Relaxed crystal structures

WSb2O6 (Pc), relaxed in HSE06:
{"group": "Pc", "cell": {"a": 9.295, "b": 5.003, "c": 5.637, "beta": 96.71}, "sites": [["W", "2a", 0, 0.2511, 0.03], ["Sb", "2a", 0.3283, 0.3123, 0.6182], ["Sb", "2a", 0.6663, 0.1922, 0.3528], ["O", "2a", 0.0573, -0.0214, 0.7634], ["O", "2a", 0.9453, 0.5179, 0.2079], ["O", "2a", 0.1861, 0.3899, -0.003], ["O", "2a", 0.8154, 0.1079, 0.9562], ["O", "2a", 0.4346, 0.4346, 0.346], ["O", "2a", 0.5644, 1.059, 0.6208]]}

AlWO4 (C2/m), relaxed in HSE06:
{"group": "C2/m", "cell": {"a": 9.096, "b": 5.707, "c": 4.553, "beta": 92.38}, "sites": [["W", "4g", 0, 0.7276, 0], ["Al", "4i", 0.2392, 0, 0.5111], ["O", "8j", 0.1502, 0.2541, 0.3016], ["O", "4i", 0.3858, 0, 0.2213], ["O", "4i", 0.097, 0, 0.8011]]}

CuScW2O8 (C2/c), relaxed in HSE06:
{"group": "C2/c", "cell": {"a": 9.628, "b": 11.727, "c": 4.945, "beta": 90.75}, "sites": [["W", "8f", 0.2458, 0.0891, 0.2423], ["Sc", "4e", 0, 0.3336, 0.25], ["Cu", "4e", 0.5, 0.3559, 0.25], ["O", "8f", 0.3571, 0.0582, 0.9298], ["O", "8f", 0.3739, 0.1758, 0.4046], ["O", "8f", 0.3526, 0.5463, 0.9498], ["O", "8f", 0.3757, 0.69, 0.388]]}

YCuW2O8 (P-1), relaxed in HSE06:
{"group": "P-1", "cell": {"a": 6.143, "b": 6.067, "c": 5.022, "alpha": 91.92, "beta": 64.35, "gamma": 110.88}, "sites": [["W", "2i", 0.982, 0.1692, 0.2639], ["Y", "1h", 0.5, 0.5, 0.5], ["Cu", "1d", 0.5, 0, 0], ["O", "2i", 0.191, 0.1679, 0.8385], ["O", "2i", 0.2016, 0.975, 0.3412], ["O", "2i", 0.2365, 0.4209, 0.2739], ["O", "2i", 0.2389, 0.7103, 0.7393]]}

BiCuW2O8 (P-1), relaxed in HSE06:
{"group": "P-1", "cell": {"a": 6.242, "b": 6.194, "c": 5.034, "alpha": 92.15, "beta": 63.99, "gamma": 110.74}, "sites": [["W", "2i", 0.9792, 0.1648, 0.2675], ["Bi", "1h", 0.5, 0.5, 0.5], ["Cu", "1d", 0.5, 0, 0], ["O", "2i", 0.1873, 0.1617, 0.8412], ["O", "2i", 0.2001, 0.9761, 0.3381], ["O", "2i", 0.2291, 0.4165, 0.2691], ["O", "2i", 0.2387, 0.7202, 0.741]]}
